Relaxed point defects in Al2ZnGeN4 (Pmn21)

Each is one defect in a periodic cell, named by the atoms that it adds and removes. Nearby atoms may have rearranged, and its site needn't be the most stable one. Unless it was free, the lattice is the bulk crystal's, which may come from another functional.

N in place of one Ge atom (Al16Ge7N33Zn8, charge -6, atomic moments summing to 0.7 μB), loosely relaxed in r2SCAN:
64
Lattice="6.3178 5.4031 -5.0969 6.3178 -5.4031 -5.0969 -6.3178 5.4031 -5.0969" pbc="T T T"
N 6.319 4.342 -13.267
Al 4.786 3.601 -12.767
Al 7.853 3.601 -12.767
Zn 3.303 6.296 -12.763
N 6.32 1.057 -10.881
N 4.586 3.469 -10.878
N 8.054 3.469 -10.877
N 1.661 3.631 -10.933
N 1.683 8.926 -10.854
N 3.149 0.845 -10.789
N 9.49 0.845 -10.789
N 3.206 6.264 -10.718
Al 1.559 1.81 -10.316
Al 4.678 1.745 -10.201
Al 7.962 1.746 -10.201
Zn 6.32 4.216 -10.158
Ge 3.155 4.451 -10.157
Al 1.625 7.189 -10.204
Zn 0.001 10.003 -10.115
N -1.78 1.972 -8.584
N 1.782 1.971 -8.584
N 3.125 -1.024 -8.312
N 9.514 -1.025 -8.313
N 4.82 1.782 -8.325
N 7.819 1.783 -8.325
N 3.169 4.383 -8.295
N -1.508 7.211 -8.338
N 1.513 7.211 -8.337
N 6.32 -0.854 -8.17
N 0.001 4.584 -8.197
N 6.32 4.308 -8.011
Al 4.721 -1.77 -7.693
Al 7.919 -1.77 -7.693
Zn 3.019 0.893 -7.666
Ge 6.32 0.937 -7.657
Ge 0.002 6.341 -7.68
Zn 3.194 6.286 -7.713
Al -1.378 3.384 -7.571
Al 1.375 3.38 -7.569
Al 4.701 3.542 -7.632
Al 7.938 3.543 -7.632
N 0 2.308 -6.663
N 6.319 -4.378 -5.945
N 4.66 -1.772 -5.837
N 6.32 1.055 -5.779
N 4.638 3.523 -5.758
N -1.732 3.643 -5.698
N 1.735 3.642 -5.698
N 3.117 0.861 -5.621
Al 4.762 -3.593 -5.219
Al -1.385 1.782 -5.248
Al 1.39 1.782 -5.246
Ge 3.167 -0.952 -5.059
Zn 6.319 -0.908 -5.101
Al 4.697 1.787 -5.107
Ge -3.21 4.495 -5.085
Zn 0.002 4.497 -5.136
Ge 3.213 4.494 -5.087
N 0.003 0.662 -4.812
N 3.153 -1.02 -3.197
N -1.556 1.933 -3.219
N 1.561 1.933 -3.218
Ge 0.003 0.873 -2.889
Zn 3.129 0.883 -2.616
